Relaxed crystal structures

La3Al2I2 (C2/m), relaxed in PBE:
{"group": "C2/m", "cell": {"a": 19.912, "b": 4.356, "c": 12.506, "beta": 121.66}, "sites": [["La", "4i", 0.0344, 0, 0.1903], ["La", "4i", 0.2548, 0, 0.6983], ["La", "4i", 0.3303, 0, 0.1067], ["Al", "4i", 0.1593, 0, 0.0854], ["Al", "4i", 0.4268, 0, 0.966], ["I", "4i", 0.0769, 0, 0.6713], ["I", "4i", 0.3588, 0, 0.5603]]}

La2Al2I (P63/mmc), relaxed in PBE:
{"group": "P6_3/mmc", "cell": {"a": 4.4, "c": 17.699}, "sites": [["La", "4f", "1/3", "2/3", 0.1312], ["Al", "2b", 0, 0, 0.25], ["Al", "2d", "1/3", "2/3", 0.75], ["I", "2a", 0, 0, 0]]}

La2Cu2I (P63/mmc), relaxed in PBE:
{"group": "P6_3/mmc", "cell": {"a": 4.298, "c": 17.517}, "sites": [["La", "4f", "1/3", "2/3", 0.1458], ["Cu", "2b", 0, 0, 0.25], ["Cu", "2d", "1/3", "2/3", 0.75], ["I", "2a", 0, 0, 0]]}

La2ZnAlI (P63mc), relaxed in PBE:
{"group": "P6_3mc", "cell": {"a": 4.429, "c": 17.232}, "sites": [["La", "2a", 0, 0, 0.1163], ["La", "2a", 0, 0, 0.3809], ["Al", "2b", "1/3", "2/3", -0.0084], ["Zn", "2b", "1/3", "2/3", 0.5106], ["I", "2b", "1/3", "2/3", 0.2493]]}

La2Cu2I (P-6m2), relaxed in PBE:
{"group": "P-6m2", "cell": {"a": 4.289, "c": 8.762}, "sites": [["La", "2g", 0, 0, 0.209], ["Cu", "1c", "1/3", "2/3", 0], ["Cu", "1e", "2/3", "1/3", 0], ["I", "1d", "1/3", "2/3", 0.5]]}
